Relaxed structures: F-43m BAs(110) on Pm-3m Ca3BiN(110)

2 cells of BAs(110) on 1 of Ca3BiN(110), with [001] along [001]; the film is strained by +2.0% and +2.0% in the plane and −0.4% along its normal. The learned potential PET-MAD placed the film on the substrate, for up to three pairs of terminations. DFT then relaxed up to 6 Å on each side of the interface, with the rest of the substrate held and the rest of the film rigid, and the same atoms of each slab alone.

The interface (28 As, 28 B, 7 Bi, 21 Ca and 7 N atoms), relaxed in r2SCAN+rVV10:
91
Lattice="4.8769 0 0 0 6.897 0 0 0 60.48" pbc="T T F"
Ca 2.435 5.337 6.535
Ca 0.001 3.282 7.853
N 2.434 3.603 7.893
Bi 4.875 6.813 7.887
Ca 2.44 1.623 9.417
Ca 2.439 5.089 9.725
Ca 0.001 0.014 11.308
N 2.437 0.005 11.325
Bi 4.874 3.398 11.323
Ca 2.438 1.724 13.015
Ca 2.438 5.173 13.015
Bi 0 0 14.74
Ca 0 3.449 14.74
N 2.438 3.449 14.74
Ca 2.438 1.724 16.464
Ca 2.438 5.173 16.464
Ca 0 0 18.188
N 2.438 0 18.188
Bi 0 3.449 18.188
Ca 2.438 1.724 19.913
Ca 2.438 5.173 19.913
Bi 0 0 21.637
Ca 0 3.449 21.637
N 2.438 3.449 21.637
Ca 2.438 1.724 23.361
Ca 2.438 5.173 23.361
N 2.442 6.874 25.041
Ca 0.001 0 25.063
Bi 4.873 3.409 25.062
Ca 2.429 5.037 26.722
Ca 2.426 1.617 26.974
Bi 0.017 6.72 28.323
N 2.421 3.523 28.536
Ca 4.843 3.137 28.886
Ca 2.443 5.291 29.962
As 4.771 1.261 31.798
As 4.792 4.691 31.864
B 0.913 2.952 32.285
B 0.933 6.447 32.251
B 3.613 1.27 33.618
As 2.415 2.976 33.62
B 3.596 4.708 33.65
As 2.407 6.442 33.627
As 4.839 1.258 35.301
B 1.172 2.979 35.325
As 4.843 4.706 35.309
B 1.171 6.432 35.331
B 3.621 1.256 36.999
As 2.41 2.981 36.998
B 3.621 4.705 36.999
As 2.41 6.43 36.998
As 4.849 1.257 38.682
B 1.182 2.981 38.682
As 4.849 4.705 38.682
B 1.182 6.429 38.682
B 3.621 1.256 40.365
As 2.41 2.981 40.365
B 3.621 4.705 40.365
As 2.41 6.43 40.365
As 4.849 1.257 42.048
B 1.182 2.981 42.049
As 4.849 4.705 42.048
B 1.182 6.429 42.049
B 3.621 1.256 43.732
As 2.41 2.981 43.731
B 3.621 4.705 43.732
As 2.41 6.43 43.731
As 4.849 1.257 45.415
B 1.182 2.981 45.415
As 4.849 4.705 45.415
B 1.182 6.429 45.415
B 3.621 1.256 47.098
As 2.41 2.981 47.098
B 3.621 4.705 47.098
As 2.41 6.43 47.098
As 4.849 1.257 48.781
B 1.182 2.981 48.782
As 4.849 4.705 48.781
B 1.182 6.429 48.782
B 3.611 1.256 50.451
As 2.401 2.982 50.46
B 3.611 4.704 50.451
As 2.401 6.431 50.46
As 0.009 1.258 52.148
B 1.181 2.98 52.15
As 0.009 4.706 52.148
B 1.181 6.429 52.15
B 3.358 1.26 53.428
B 3.358 4.708 53.428
As 2.364 2.982 53.931
As 2.364 6.43 53.931

The strained slab of F-43m BAs(110) alone (28 As and 28 B atoms), relaxed in r2SCAN+rVV10:
56
Lattice="4.8769 0 0 0 6.897 0 0 0 35.84" pbc="T T F"
As 4.772 1.206 6.864
As 4.772 4.654 6.863
B 0.89 2.93 7.388
B 0.89 6.378 7.388
B 3.604 1.206 8.662
As 2.429 2.93 8.663
B 3.604 4.654 8.661
As 2.429 6.379 8.663
As 4.828 1.205 10.342
As 4.827 4.654 10.341
B 1.155 2.93 10.355
B 1.155 6.378 10.355
B 3.603 1.204 12.029
As 2.393 2.929 12.028
B 3.603 4.653 12.029
As 2.393 6.377 12.028
As 4.831 1.204 13.712
B 1.165 2.928 13.712
As 4.831 4.653 13.712
B 1.165 6.377 13.712
B 3.603 1.204 15.395
As 2.393 2.929 15.395
B 3.603 4.653 15.395
As 2.393 6.377 15.395
As 4.831 1.204 17.078
B 1.165 2.928 17.079
As 4.831 4.653 17.078
B 1.165 6.377 17.079
B 3.603 1.204 18.762
As 2.393 2.929 18.761
B 3.603 4.653 18.762
As 2.393 6.377 18.761
As 4.831 1.204 20.445
B 1.165 2.928 20.445
As 4.831 4.653 20.445
B 1.165 6.377 20.445
B 3.603 1.204 22.128
As 2.393 2.929 22.128
B 3.603 4.653 22.128
As 2.393 6.377 22.128
As 4.831 1.204 23.811
B 1.165 2.928 23.812
As 4.831 4.653 23.811
B 1.165 6.377 23.812
B 3.593 1.203 25.481
As 2.384 2.93 25.49
B 3.593 4.652 25.481
As 2.384 6.378 25.49
As 4.869 1.205 27.178
B 1.163 2.928 27.18
As 4.869 4.654 27.178
B 1.163 6.376 27.18
B 3.341 1.207 28.458
B 3.341 4.656 28.458
As 2.346 2.93 28.961
As 2.346 6.378 28.961
